Relaxed structures from a DFT study of these cases:
- MoO2Br2 adsorbed on TiN(111), with a full layer of O in the places of the next N, and H on one O in three
- the reaction O-H* + MoO2Br2 → O-MoOBr2(OH)* on TiN(111), with a full layer of O in the places of the next N, and H on one O in three
- the reaction O-H* + MoO2Br2 → O-MoO2Br* + HBr on TiN(111), with a full layer of O in the places of the next N, and H on one O in three

They can include metastable forms and reference structures, such as a clean host or a free molecule. Learned potentials proposed many of the starting structures, and made any amorphous part.

A slab (Br2H4MoN36O26Ti48), relaxed in r2SCAN+rVV10 with the first 48 atoms held:
117
Lattice="10.3475 0 0 -5.1737 8.9612 0 0 0 30" pbc="T T F"
O 1.725 0 6
O 6.898 0 6
O -0.862 1.494 6
O 4.312 1.494 6
O 1.725 2.987 6
O 6.898 2.987 6
O -0.862 4.481 6
O 4.312 4.481 6
O -3.449 5.974 6
O 1.725 5.974 6
O -0.862 7.468 6
O 4.312 7.468 6
Ti 3.449 0 6.95
Ti 8.623 0 6.95
Ti 0.862 1.494 6.95
Ti 6.036 1.494 6.95
Ti -1.725 2.987 6.95
Ti 3.449 2.987 6.95
Ti 0.862 4.481 6.95
Ti 6.036 4.481 6.95
Ti -1.725 5.974 6.95
Ti 3.449 5.974 6.95
Ti -4.312 7.468 6.95
Ti 0.862 7.468 6.95
N 0 0 8.17
N 5.174 0 8.17
N 2.587 1.494 8.17
N 7.761 1.494 8.17
N 0 2.987 8.17
N 5.174 2.987 8.17
N -2.587 4.481 8.17
N 2.587 4.481 8.17
N 0 5.974 8.17
N 5.174 5.974 8.17
N -2.587 7.468 8.17
N 2.587 7.468 8.17
Ti 1.725 0 9.389
Ti 6.898 0 9.389
Ti -0.862 1.494 9.389
Ti 4.312 1.494 9.389
Ti 1.725 2.987 9.389
Ti 6.898 2.987 9.389
Ti -0.862 4.481 9.389
Ti 4.312 4.481 9.389
Ti -3.449 5.974 9.389
Ti 1.725 5.974 9.389
Ti -0.862 7.468 9.389
Ti 4.312 7.468 9.389
N 0.86 1.496 10.613
N 6.034 1.497 10.612
N -1.72 2.986 10.612
N 3.453 2.987 10.613
N 0.861 4.476 10.61
N 6.033 4.478 10.613
N -1.727 5.978 10.61
N 3.448 5.978 10.612
N -4.309 7.467 10.614
N 0.867 7.467 10.611
N -1.728 8.957 10.61
N 3.448 8.957 10.613
Ti 5.174 -0.001 11.826
Ti 2.588 1.491 11.831
Ti 7.759 1.495 11.831
Ti 0.002 2.988 11.848
Ti 5.175 2.988 11.845
Ti -2.587 4.48 11.83
Ti 2.586 4.479 11.83
Ti -0.001 5.972 11.823
Ti 5.17 5.973 11.836
Ti -2.587 7.467 11.849
Ti 2.586 7.468 11.849
Ti 5.173 8.959 11.836
N -0.859 1.5 13.069
N 4.317 1.502 13.066
N 1.712 2.984 13.064
N 6.885 2.986 13.066
N -0.858 4.469 13.061
N 4.316 4.47 13.069
N -3.447 5.984 13.065
N 1.732 5.981 13.061
N -0.873 7.468 13.058
N 4.302 7.467 13.074
N -3.445 8.949 13.069
N 1.732 8.953 13.062
Ti 0.896 4.546 14.245
Ti -1.691 5.913 14.244
Ti 0.792 7.465 14.237
Ti 3.481 0.06 14.257
Ti 8.657 0.057 14.27
Ti 0.901 1.428 14.259
Ti 6.069 1.417 14.252
Ti 3.368 2.993 14.25
Ti 8.547 2.983 14.253
Ti 6.081 4.546 14.253
Ti 3.486 5.915 14.265
Ti 5.968 7.466 14.275
O -0.001 0.002 15.259
O 2.59 1.494 15.255
O 7.755 1.494 15.256
O -2.583 4.48 15.255
O 2.58 4.481 15.257
O -0.001 5.969 15.279
O 5.174 5.966 15.259
O -0.003 8.954 15.252
O -0.003 2.989 15.356
O 5.173 2.985 15.38
O -2.576 7.468 15.353
O 2.581 7.465 15.353
H 5.172 2.984 16.345
H 0.003 3.096 16.328
H -2.354 7.399 16.319
H 2.353 7.417 16.317
O -1.476 7.041 17.66
O 1.427 7.12 17.655
Mo -0.005 6.438 18.29
Br 0.07 3.996 18.424
Br -0.015 6.955 20.633

A slab (Br2H4MoN36O26Ti48), relaxed in r2SCAN+rVV10 with the first 48 atoms held:
117
Lattice="10.3475 0 0 -5.1737 8.9612 0 0 0 30" pbc="T T F"
O 1.725 0 6
O 6.898 0 6
O -0.862 1.494 6
O 4.312 1.494 6
O 1.725 2.987 6
O 6.898 2.987 6
O -0.862 4.481 6
O 4.312 4.481 6
O -3.449 5.974 6
O 1.725 5.974 6
O -0.862 7.468 6
O 4.312 7.468 6
Ti 3.449 0 6.95
Ti 8.623 0 6.95
Ti 0.862 1.494 6.95
Ti 6.036 1.494 6.95
Ti -1.725 2.987 6.95
Ti 3.449 2.987 6.95
Ti 0.862 4.481 6.95
Ti 6.036 4.481 6.95
Ti -1.725 5.974 6.95
Ti 3.449 5.974 6.95
Ti -4.312 7.468 6.95
Ti 0.862 7.468 6.95
N 0 0 8.17
N 5.174 0 8.17
N 2.587 1.494 8.17
N 7.761 1.494 8.17
N 0 2.987 8.17
N 5.174 2.987 8.17
N -2.587 4.481 8.17
N 2.587 4.481 8.17
N 0 5.974 8.17
N 5.174 5.974 8.17
N -2.587 7.468 8.17
N 2.587 7.468 8.17
Ti 1.725 0 9.389
Ti 6.898 0 9.389
Ti -0.862 1.494 9.389
Ti 4.312 1.494 9.389
Ti 1.725 2.987 9.389
Ti 6.898 2.987 9.389
Ti -0.862 4.481 9.389
Ti 4.312 4.481 9.389
Ti -3.449 5.974 9.389
Ti 1.725 5.974 9.389
Ti -0.862 7.468 9.389
Ti 4.312 7.468 9.389
N 0.861 1.487 10.617
N 6.036 1.504 10.615
N -1.711 2.974 10.601
N 3.464 3.003 10.601
N 0.863 4.472 10.616
N 6.035 4.488 10.619
N -1.732 5.978 10.612
N 3.453 5.981 10.618
N -4.306 7.466 10.612
N 0.849 7.466 10.593
N -1.733 8.956 10.611
N 3.452 8.954 10.617
Ti 2.613 1.53 11.789
Ti 7.776 1.486 11.837
Ti -2.56 4.443 11.8
Ti 2.605 4.49 11.837
Ti -0.009 5.974 11.823
Ti 2.534 7.469 11.813
Ti -0.007 8.959 11.817
Ti 0.005 2.965 11.858
Ti 5.179 3.013 11.861
Ti 5.188 6.021 11.885
Ti -2.628 7.465 11.894
Ti 5.188 8.912 11.876
N 1.751 0.02 13.035
N -0.872 7.466 13.046
N 4.253 7.465 13.033
N -0.858 1.499 13.065
N 4.315 1.511 13.059
N 1.718 2.984 13.065
N 6.891 2.992 13.072
N -0.86 4.463 13.066
N 4.318 4.473 13.071
N -3.426 5.957 13.051
N 1.728 5.985 13.061
N 1.727 8.946 13.057
Ti 8.678 0.026 14.202
Ti 3.459 0.065 14.191
Ti 0.907 1.398 14.2
Ti 6.082 4.576 14.213
Ti -1.712 5.91 14.208
Ti 3.503 5.944 14.21
Ti 0.775 7.469 14.247
Ti 6.075 1.415 14.251
Ti 3.349 2.985 14.279
Ti 8.528 2.99 14.287
Ti 0.894 4.554 14.261
O 7.757 1.485 15.243
O 2.581 4.481 15.245
O -0.002 5.98 15.247
O -0.005 8.957 15.239
O 2.59 1.48 15.252
O -2.582 4.49 15.263
O 10.317 0.036 15.361
O 0.005 2.977 15.355
O 5.171 2.98 15.364
O 5.126 5.919 15.413
O 2.576 7.469 15.381
O -2.451 7.476 15.52
Ti 5.956 7.463 15.954
H 0.063 2.885 16.323
H 5.181 2.975 16.328
H 2.5 7.47 16.342
H -1.941 7.582 16.361
O -4.303 7.633 17.694
Br -1.427 8.515 18.42
Br 0.399 2.052 18.61
Mo -3.788 8.82 19.108
O -4.075 8.029 20.533

A slab (Br2H4MoN36O26Ti48), relaxed in r2SCAN+rVV10 with the first 48 atoms held:
117
Lattice="10.3475 0 0 -5.1737 8.9612 0 0 0 30" pbc="T T F"
O 1.725 0 6
O 6.898 0 6
O -0.862 1.494 6
O 4.312 1.494 6
O 1.725 2.987 6
O 6.898 2.987 6
O -0.862 4.481 6
O 4.312 4.481 6
O -3.449 5.974 6
O 1.725 5.974 6
O -0.862 7.468 6
O 4.312 7.468 6
Ti 3.449 0 6.95
Ti 8.623 0 6.95
Ti 0.862 1.494 6.95
Ti 6.036 1.494 6.95
Ti -1.725 2.987 6.95
Ti 3.449 2.987 6.95
Ti 0.862 4.481 6.95
Ti 6.036 4.481 6.95
Ti -1.725 5.974 6.95
Ti 3.449 5.974 6.95
Ti -4.312 7.468 6.95
Ti 0.862 7.468 6.95
N 0 0 8.17
N 5.174 0 8.17
N 2.587 1.494 8.17
N 7.761 1.494 8.17
N 0 2.987 8.17
N 5.174 2.987 8.17
N -2.587 4.481 8.17
N 2.587 4.481 8.17
N 0 5.974 8.17
N 5.174 5.974 8.17
N -2.587 7.468 8.17
N 2.587 7.468 8.17
Ti 1.725 0 9.389
Ti 6.898 0 9.389
Ti -0.862 1.494 9.389
Ti 4.312 1.494 9.389
Ti 1.725 2.987 9.389
Ti 6.898 2.987 9.389
Ti -0.862 4.481 9.389
Ti 4.312 4.481 9.389
Ti -3.449 5.974 9.389
Ti 1.725 5.974 9.389
Ti -0.862 7.468 9.389
Ti 4.312 7.468 9.389
N 0.86 1.497 10.611
N 6.033 1.497 10.612
N -1.72 2.987 10.611
N 3.452 2.987 10.613
N 0.861 4.478 10.613
N 6.034 4.477 10.612
N -1.726 5.977 10.614
N 3.446 5.977 10.613
N -4.307 7.467 10.61
N 0.866 7.467 10.613
N -1.726 8.957 10.612
N 3.447 8.957 10.61
Ti 5.172 0 11.832
Ti 2.584 1.493 11.829
Ti 7.759 1.492 11.826
Ti 0.001 2.987 11.849
Ti 5.173 2.988 11.846
Ti 2.588 4.481 11.835
Ti 7.761 4.476 11.831
Ti 0 5.973 11.836
Ti 5.173 5.973 11.83
Ti -2.587 7.467 11.848
Ti 2.588 7.47 11.849
Ti -5.173 8.958 11.823
N -0.858 1.501 13.058
N 4.317 1.503 13.066
N 1.712 2.989 13.065
N 6.885 2.986 13.066
N -0.856 4.47 13.069
N 4.316 4.471 13.069
N -3.443 5.981 13.063
N 1.728 5.98 13.074
N -0.871 7.467 13.07
N 4.299 7.464 13.061
N 1.727 8.95 13.063
N -3.442 8.951 13.061
Ti 8.658 0.058 14.239
Ti 0.897 1.433 14.244
Ti 5.96 7.471 14.244
Ti 3.489 0.062 14.255
Ti 6.084 1.426 14.252
Ti 3.368 2.98 14.251
Ti 8.553 2.989 14.255
Ti 0.895 4.537 14.277
Ti 6.069 4.553 14.252
Ti -1.689 5.907 14.259
Ti 3.48 5.912 14.265
Ti 0.793 7.465 14.269
O 5.173 0.004 15.256
O 2.583 1.487 15.255
O 7.766 1.49 15.253
O 2.59 4.475 15.258
O 7.755 4.477 15.255
O -0.004 5.974 15.259
O 5.174 5.978 15.257
O -5.172 8.958 15.28
O -0.009 2.976 15.353
O 5.173 2.985 15.38
O -2.589 7.469 15.355
O 2.589 7.47 15.353
H -0.063 2.745 16.318
H 5.17 2.984 16.344
H -2.688 7.517 16.327
H 2.744 7.643 16.318
O -0.19 1.811 17.655
O 3.462 8.296 17.653
Mo 9.945 0.234 18.284
Br -3.501 7.906 18.419
Br 9.505 0.503 20.627

A slab (Br2H4MoN36O26Ti48), relaxed in r2SCAN+rVV10 with the first 48 atoms held:
117
Lattice="10.3475 0 0 -5.1737 8.9612 0 0 0 30" pbc="T T F"
O 1.725 0 6
O 6.898 0 6
O -0.862 1.494 6
O 4.312 1.494 6
O 1.725 2.987 6
O 6.898 2.987 6
O -0.862 4.481 6
O 4.312 4.481 6
O -3.449 5.974 6
O 1.725 5.974 6
O -0.862 7.468 6
O 4.312 7.468 6
Ti 3.449 0 6.95
Ti 8.623 0 6.95
Ti 0.862 1.494 6.95
Ti 6.036 1.494 6.95
Ti -1.725 2.987 6.95
Ti 3.449 2.987 6.95
Ti 0.862 4.481 6.95
Ti 6.036 4.481 6.95
Ti -1.725 5.974 6.95
Ti 3.449 5.974 6.95
Ti -4.312 7.468 6.95
Ti 0.862 7.468 6.95
N 0 0 8.17
N 5.174 0 8.17
N 2.587 1.494 8.17
N 7.761 1.494 8.17
N 0 2.987 8.17
N 5.174 2.987 8.17
N -2.587 4.481 8.17
N 2.587 4.481 8.17
N 0 5.974 8.17
N 5.174 5.974 8.17
N -2.587 7.468 8.17
N 2.587 7.468 8.17
Ti 1.725 0 9.389
Ti 6.898 0 9.389
Ti -0.862 1.494 9.389
Ti 4.312 1.494 9.389
Ti 1.725 2.987 9.389
Ti 6.898 2.987 9.389
Ti -0.862 4.481 9.389
Ti 4.312 4.481 9.389
Ti -3.449 5.974 9.389
Ti 1.725 5.974 9.389
Ti -0.862 7.468 9.389
Ti 4.312 7.468 9.389
N 0.86 1.497 10.61
N 6.034 1.497 10.612
N -1.721 2.987 10.613
N 3.454 2.987 10.61
N 0.859 4.477 10.612
N 6.035 4.477 10.612
N -1.726 5.976 10.613
N 3.447 5.978 10.612
N -4.307 7.467 10.611
N 0.865 7.467 10.613
N -1.727 8.957 10.61
N 3.446 8.957 10.611
Ti 2.587 1.493 11.823
Ti 7.758 1.491 11.831
Ti 0.001 2.986 11.849
Ti 5.173 2.989 11.847
Ti -2.586 4.479 11.835
Ti 2.587 4.479 11.829
Ti 0.001 5.971 11.835
Ti 5.173 5.976 11.831
Ti -2.586 7.468 11.849
Ti 2.586 7.468 11.845
Ti -0.002 8.96 11.829
Ti 5.173 8.96 11.826
N -0.861 1.503 13.062
N 4.317 1.501 13.06
N 1.713 2.989 13.06
N 6.889 2.986 13.069
N -0.859 4.472 13.074
N 4.319 4.47 13.063
N -3.443 5.982 13.069
N 1.729 5.981 13.068
N -0.875 7.463 13.065
N 4.298 7.467 13.065
N 1.731 8.949 13.066
N -3.445 8.95 13.057
Ti 3.483 0.058 14.244
Ti 0.898 1.433 14.236
Ti 3.373 2.982 14.243
Ti 3.483 5.899 14.25
Ti 8.671 0.065 14.253
Ti 6.076 1.429 14.253
Ti 8.554 2.987 14.269
Ti 0.893 4.54 14.266
Ti 6.071 4.545 14.26
Ti -1.691 5.915 14.274
Ti 0.781 7.473 14.251
Ti 5.966 7.464 14.254
O 0.004 -0.001 15.252
O 5.17 0.003 15.254
O 2.589 1.493 15.279
O 7.76 1.486 15.256
O 2.587 4.473 15.256
O 7.756 4.477 15.258
O 0.004 5.976 15.258
O 5.168 5.974 15.254
O 0.003 2.981 15.353
O 5.171 2.982 15.355
O -2.595 7.475 15.352
O 2.587 7.466 15.379
H 0.158 2.805 16.317
H 5.071 2.932 16.327
H 2.587 7.462 16.343
H -2.648 7.702 16.318
O 0.874 2.15 17.652
O -2.774 8.638 17.659
Mo 2.184 1.253 18.285
Br 4.26 2.542 18.42
Br 1.743 0.989 20.629

A slab (Br2H4MoN36O26Ti48), relaxed in r2SCAN+rVV10 with the first 48 atoms held:
117
Lattice="10.3475 0 0 -5.1737 8.9612 0 0 0 30" pbc="T T F"
O 1.725 0 6
O 6.898 0 6
O -0.862 1.494 6
O 4.312 1.494 6
O 1.725 2.987 6
O 6.898 2.987 6
O -0.862 4.481 6
O 4.312 4.481 6
O -3.449 5.974 6
O 1.725 5.974 6
O -0.862 7.468 6
O 4.312 7.468 6
Ti 3.449 0 6.95
Ti 8.623 0 6.95
Ti 0.862 1.494 6.95
Ti 6.036 1.494 6.95
Ti -1.725 2.987 6.95
Ti 3.449 2.987 6.95
Ti 0.862 4.481 6.95
Ti 6.036 4.481 6.95
Ti -1.725 5.974 6.95
Ti 3.449 5.974 6.95
Ti -4.312 7.468 6.95
Ti 0.862 7.468 6.95
N 0 0 8.17
N 5.174 0 8.17
N 2.587 1.494 8.17
N 7.761 1.494 8.17
N 0 2.987 8.17
N 5.174 2.987 8.17
N -2.587 4.481 8.17
N 2.587 4.481 8.17
N 0 5.974 8.17
N 5.174 5.974 8.17
N -2.587 7.468 8.17
N 2.587 7.468 8.17
Ti 1.725 0 9.389
Ti 6.898 0 9.389
Ti -0.862 1.494 9.389
Ti 4.312 1.494 9.389
Ti 1.725 2.987 9.389
Ti 6.898 2.987 9.389
Ti -0.862 4.481 9.389
Ti 4.312 4.481 9.389
Ti -3.449 5.974 9.389
Ti 1.725 5.974 9.389
Ti -0.862 7.468 9.389
Ti 4.312 7.468 9.389
N 0.86 1.496 10.612
N 6.034 1.498 10.611
N -1.721 2.987 10.612
N 3.454 2.987 10.612
N 0.86 4.476 10.611
N 6.034 4.478 10.613
N -1.727 5.977 10.612
N 3.448 5.977 10.613
N -4.308 7.467 10.612
N 0.866 7.467 10.611
N -1.727 8.957 10.61
N 3.447 8.957 10.612
Ti 5.175 0 11.825
Ti 2.586 1.492 11.828
Ti 7.758 1.494 11.831
Ti 0.001 2.987 11.846
Ti 5.175 2.989 11.848
Ti -2.585 4.48 11.833
Ti 2.586 4.479 11.832
Ti 0.001 5.972 11.829
Ti 5.172 5.975 11.835
Ti -2.588 7.468 11.848
Ti 2.585 7.467 11.848
Ti 5.172 8.96 11.834
N -0.857 1.503 13.066
N 4.317 1.502 13.061
N 1.71 2.986 13.066
N 6.885 2.987 13.066
N -0.857 4.47 13.067
N 4.317 4.47 13.068
N -3.445 5.983 13.069
N 1.731 5.982 13.066
N -0.874 7.465 13.059
N 4.302 7.466 13.072
N -3.447 8.949 13.064
N 1.73 8.95 13.063
Ti 3.481 0.058 14.244
Ti 3.373 2.986 14.249
Ti 8.543 2.983 14.25
Ti 0.784 7.469 14.246
Ti 8.662 0.063 14.253
Ti 0.905 1.425 14.251
Ti 6.072 1.424 14.251
Ti 6.075 4.544 14.261
Ti 0.898 4.552 14.253
Ti -1.693 5.913 14.259
Ti 3.487 5.905 14.259
Ti 5.968 7.466 14.273
O -0.002 0.003 15.259
O 5.167 0.001 15.266
O 2.589 1.489 15.254
O 7.758 1.49 15.258
O -2.584 4.477 15.257
O 2.584 4.475 15.259
O -0.001 5.976 15.258
O 5.171 5.97 15.261
O 0 2.985 15.381
O 5.173 2.98 15.364
O -2.578 7.467 15.351
O 2.58 7.468 15.365
H 5.117 2.905 16.334
H -0.002 2.981 16.345
H -2.4 7.549 16.329
H 2.488 7.52 16.331
O -1.761 7.887 17.765
Br 4.24 2.225 18.425
Br 1.657 8.268 18.46
Mo -0.706 8.785 18.77
O -1.052 8.499 20.384

A slab (Br2H4MoN36O26Ti48), relaxed in r2SCAN+rVV10 with the first 48 atoms held:
117
Lattice="10.3475 0 0 -5.1737 8.9612 0 0 0 30" pbc="T T F"
O 1.725 0 6
O 6.898 0 6
O -0.862 1.494 6
O 4.312 1.494 6
O 1.725 2.987 6
O 6.898 2.987 6
O -0.862 4.481 6
O 4.312 4.481 6
O -3.449 5.974 6
O 1.725 5.974 6
O -0.862 7.468 6
O 4.312 7.468 6
Ti 3.449 0 6.95
Ti 8.623 0 6.95
Ti 0.862 1.494 6.95
Ti 6.036 1.494 6.95
Ti -1.725 2.987 6.95
Ti 3.449 2.987 6.95
Ti 0.862 4.481 6.95
Ti 6.036 4.481 6.95
Ti -1.725 5.974 6.95
Ti 3.449 5.974 6.95
Ti -4.312 7.468 6.95
Ti 0.862 7.468 6.95
N 0 0 8.17
N 5.174 0 8.17
N 2.587 1.494 8.17
N 7.761 1.494 8.17
N 0 2.987 8.17
N 5.174 2.987 8.17
N -2.587 4.481 8.17
N 2.587 4.481 8.17
N 0 5.974 8.17
N 5.174 5.974 8.17
N -2.587 7.468 8.17
N 2.587 7.468 8.17
Ti 1.725 0 9.389
Ti 6.898 0 9.389
Ti -0.862 1.494 9.389
Ti 4.312 1.494 9.389
Ti 1.725 2.987 9.389
Ti 6.898 2.987 9.389
Ti -0.862 4.481 9.389
Ti 4.312 4.481 9.389
Ti -3.449 5.974 9.389
Ti 1.725 5.974 9.389
Ti -0.862 7.468 9.389
Ti 4.312 7.468 9.389
N 0.861 1.496 10.613
N 6.033 1.497 10.612
N -1.72 2.987 10.611
N 3.452 2.987 10.613
N 0.86 4.476 10.611
N 6.033 4.476 10.611
N -1.726 5.978 10.611
N 3.447 5.977 10.613
N -4.307 7.468 10.612
N 0.867 7.468 10.612
N -1.727 8.958 10.613
N 3.448 8.957 10.612
Ti 5.175 -0.001 11.832
Ti 2.585 1.493 11.835
Ti 7.759 1.493 11.829
Ti 0.001 2.987 11.848
Ti 5.173 2.988 11.849
Ti 2.585 4.48 11.833
Ti 7.759 4.48 11.826
Ti 0 5.975 11.829
Ti 5.173 5.973 11.832
Ti -2.585 7.466 11.847
Ti 2.588 7.469 11.846
Ti 5.174 8.958 11.833
N -0.856 1.5 13.064
N 4.316 1.502 13.068
N 1.713 2.985 13.069
N 6.886 2.986 13.063
N -0.856 4.471 13.059
N 4.317 4.468 13.066
N -3.445 5.984 13.063
N 1.729 5.981 13.068
N -0.874 7.468 13.063
N 4.299 7.467 13.067
N 1.73 8.948 13.066
N -3.446 8.953 13.07
Ti 8.553 2.986 14.245
Ti 6.078 4.545 14.249
Ti -1.689 5.907 14.243
Ti 3.486 0.064 14.255
Ti 8.658 0.069 14.253
Ti 0.896 1.434 14.271
Ti 6.074 1.424 14.253
Ti 3.373 2.986 14.259
Ti 0.897 4.535 14.262
Ti 3.492 5.905 14.251
Ti 0.78 7.461 14.252
Ti 5.959 7.468 14.257
O 2.588 1.49 15.259
O 7.759 1.495 15.257
O -2.583 4.481 15.266
O 2.587 4.482 15.259
O -0.003 5.969 15.256
O 5.175 5.971 15.259
O 0.001 8.956 15.259
O 5.168 8.957 15.259
O -0.007 2.989 15.352
O 5.18 2.984 15.366
O -2.589 7.463 15.363
O 2.585 7.465 15.382
H 5.268 3.036 16.332
H -0.19 3.065 16.329
H -2.533 7.39 16.332
H 2.582 7.464 16.346
O -0.867 3.385 17.758
Br 6.067 3.888 18.432
Br -1.589 6.706 18.405
Mo -1.901 4.315 18.756
O -1.575 4.017 20.372

A slab (Br2H4MoN36O26Ti48, net moment 0.7 μB), relaxed in r2SCAN+rVV10 with the first 48 atoms held:
117
Lattice="10.3475 0 0 -5.1737 8.9612 0 0 0 30" pbc="T T F"
O 1.725 0 6
O 6.898 0 6
O -0.862 1.494 6
O 4.312 1.494 6
O 1.725 2.987 6
O 6.898 2.987 6
O -0.862 4.481 6
O 4.312 4.481 6
O -3.449 5.974 6
O 1.725 5.974 6
O -0.862 7.468 6
O 4.312 7.468 6
Ti 3.449 0 6.95
Ti 8.623 0 6.95
Ti 0.862 1.494 6.95
Ti 6.036 1.494 6.95
Ti -1.725 2.987 6.95
Ti 3.449 2.987 6.95
Ti 0.862 4.481 6.95
Ti 6.036 4.481 6.95
Ti -1.725 5.974 6.95
Ti 3.449 5.974 6.95
Ti -4.312 7.468 6.95
Ti 0.862 7.468 6.95
N 0 0 8.17
N 5.174 0 8.17
N 2.587 1.494 8.17
N 7.761 1.494 8.17
N 0 2.987 8.17
N 5.174 2.987 8.17
N -2.587 4.481 8.17
N 2.587 4.481 8.17
N 0 5.974 8.17
N 5.174 5.974 8.17
N -2.587 7.468 8.17
N 2.587 7.468 8.17
Ti 1.725 0 9.389
Ti 6.898 0 9.389
Ti -0.862 1.494 9.389
Ti 4.312 1.494 9.389
Ti 1.725 2.987 9.389
Ti 6.898 2.987 9.389
Ti -0.862 4.481 9.389
Ti 4.312 4.481 9.389
Ti -3.449 5.974 9.389
Ti 1.725 5.974 9.389
Ti -0.862 7.468 9.389
Ti 4.312 7.468 9.389
N 0.86 1.496 10.612
N 6.035 1.497 10.613
N -1.72 2.986 10.612
N 3.453 2.987 10.611
N 0.861 4.476 10.61
N 6.033 4.478 10.611
N -1.728 5.977 10.609
N 3.448 5.978 10.613
N -4.309 7.467 10.613
N 0.867 7.468 10.61
N -1.728 8.957 10.611
N 3.448 8.957 10.612
Ti 5.174 -0.001 11.825
Ti 2.588 1.493 11.831
Ti 7.761 1.495 11.832
Ti 0.003 2.987 11.847
Ti 5.175 2.989 11.843
Ti 2.587 4.479 11.829
Ti 7.76 4.479 11.829
Ti -0.002 5.972 11.819
Ti 5.171 5.973 11.836
Ti -2.587 7.466 11.847
Ti 2.586 7.468 11.847
Ti 5.172 8.959 11.834
N -0.858 1.497 13.071
N 4.316 1.503 13.065
N 1.713 2.984 13.063
N 6.884 2.985 13.066
N -0.859 4.469 13.059
N 4.316 4.472 13.069
N -3.447 5.984 13.064
N 1.731 5.98 13.058
N -0.873 7.467 13.056
N 4.304 7.468 13.075
N -3.446 8.95 13.069
N 1.733 8.953 13.061
Ti 0.894 4.543 14.244
Ti -1.695 5.916 14.244
Ti 0.796 7.465 14.235
Ti 8.655 0.049 14.278
Ti 3.477 0.057 14.26
Ti 0.898 1.432 14.263
Ti 6.068 1.418 14.253
Ti 3.369 2.995 14.252
Ti 8.551 2.98 14.255
Ti 6.083 4.544 14.253
Ti 3.484 5.923 14.27
Ti 5.977 7.466 14.282
O -2.581 4.479 15.249
O -0.004 8.952 15.248
O -0.001 0.001 15.255
O 2.591 1.495 15.251
O 7.754 1.493 15.252
O 2.58 4.483 15.251
O -0.001 5.969 15.277
O 5.175 5.965 15.254
O -2.571 7.468 15.346
O 2.578 7.464 15.346
O -0.003 2.991 15.351
O 5.173 2.986 15.38
H 5.172 2.987 16.345
H 0.001 3.123 16.33
H -2.297 7.374 16.322
H 2.302 7.386 16.32
O -1.511 7.018 17.578
O 1.479 7.071 17.577
Mo -0.004 6.413 18.158
Br 0.05 3.955 18.371
Br -0.013 6.888 20.517

A slab (Br2H4MoN36O26Ti48, net moment 0.7 μB), relaxed in r2SCAN+rVV10 with the first 48 atoms held:
117
Lattice="10.3475 0 0 -5.1737 8.9612 0 0 0 30" pbc="T T F"
O 1.725 0 6
O 6.898 0 6
O -0.862 1.494 6
O 4.311 1.494 6
O 1.725 2.987 6
O 6.898 2.987 6
O -0.862 4.481 6
O 4.311 4.481 6
O -3.449 5.974 6
O 1.725 5.974 6
O -0.862 7.468 6
O 4.312 7.468 6
Ti 3.449 0 6.95
Ti 8.623 0 6.95
Ti 0.862 1.494 6.95
Ti 6.036 1.494 6.95
Ti -1.725 2.987 6.95
Ti 3.449 2.987 6.95
Ti 0.862 4.481 6.95
Ti 6.036 4.481 6.95
Ti -1.725 5.974 6.95
Ti 3.449 5.974 6.95
Ti -4.311 7.468 6.95
Ti 0.862 7.468 6.95
N 0 0 8.169
N 5.174 0 8.169
N 2.587 1.494 8.169
N 7.761 1.494 8.169
N 0 2.987 8.169
N 5.174 2.987 8.169
N -2.587 4.481 8.169
N 2.587 4.481 8.169
N 0 5.974 8.169
N 5.174 5.974 8.169
N -2.587 7.468 8.169
N 2.587 7.468 8.169
Ti 1.725 0 9.389
Ti 6.898 0 9.389
Ti -0.862 1.494 9.389
Ti 4.311 1.494 9.389
Ti 1.725 2.987 9.389
Ti 6.898 2.987 9.389
Ti -0.862 4.481 9.389
Ti 4.311 4.481 9.389
Ti -3.449 5.974 9.389
Ti 1.725 5.974 9.389
Ti -0.862 7.468 9.389
Ti 4.312 7.468 9.389
N 0.861 1.498 10.611
N 6.033 1.497 10.61
N -1.72 2.987 10.61
N 3.451 2.987 10.613
N 0.861 4.477 10.614
N 6.032 4.477 10.609
N -1.727 5.977 10.611
N 3.447 5.976 10.613
N -4.308 7.467 10.612
N 0.867 7.467 10.611
N -1.727 8.959 10.612
N 3.447 8.956 10.608
Ti 5.174 0 11.829
Ti 2.583 1.493 11.835
Ti 7.761 1.49 11.82
Ti -0.002 2.987 11.848
Ti 5.173 2.987 11.847
Ti 2.586 4.479 11.836
Ti 7.76 4.479 11.824
Ti -0.002 5.976 11.83
Ti 5.175 5.972 11.832
Ti -2.586 7.468 11.843
Ti 2.59 7.468 11.845
Ti 5.173 8.958 11.827
N -0.854 1.498 13.058
N 4.312 1.504 13.064
N 1.718 2.987 13.075
N 6.888 2.986 13.055
N -0.855 4.472 13.061
N 4.315 4.47 13.07
N -3.444 5.983 13.065
N 1.727 5.979 13.07
N -0.876 7.466 13.066
N 4.299 7.464 13.063
N 1.729 8.949 13.059
N -3.445 8.952 13.068
Ti 8.655 0.061 14.244
Ti 6.066 1.437 14.242
Ti 8.558 2.983 14.234
Ti 3.494 0.065 14.254
Ti 0.897 1.441 14.269
Ti 3.39 2.987 14.282
Ti 0.894 4.531 14.277
Ti 6.064 4.536 14.26
Ti -1.694 5.896 14.253
Ti 3.485 5.914 14.264
Ti 0.789 7.462 14.256
Ti 5.956 7.475 14.252
O 7.758 4.471 15.247
O 0.004 8.96 15.25
O 10.341 0.001 15.251
O 2.587 1.484 15.255
O 7.759 1.487 15.275
O -0.009 2.982 15.346
O 5.189 2.988 15.346
O 2.586 4.483 15.256
O -0.007 5.975 15.253
O 5.178 5.975 15.25
O -2.587 7.465 15.38
O 2.583 7.472 15.352
H -0.283 2.904 16.32
H 5.463 2.893 16.322
H -2.582 7.466 16.345
H 2.586 7.603 16.33
O 6.248 2.536 17.578
O -1.111 2.586 17.577
Mo 7.754 1.93 18.159
Br 2.629 8.433 18.37
Br 7.746 2.404 20.518
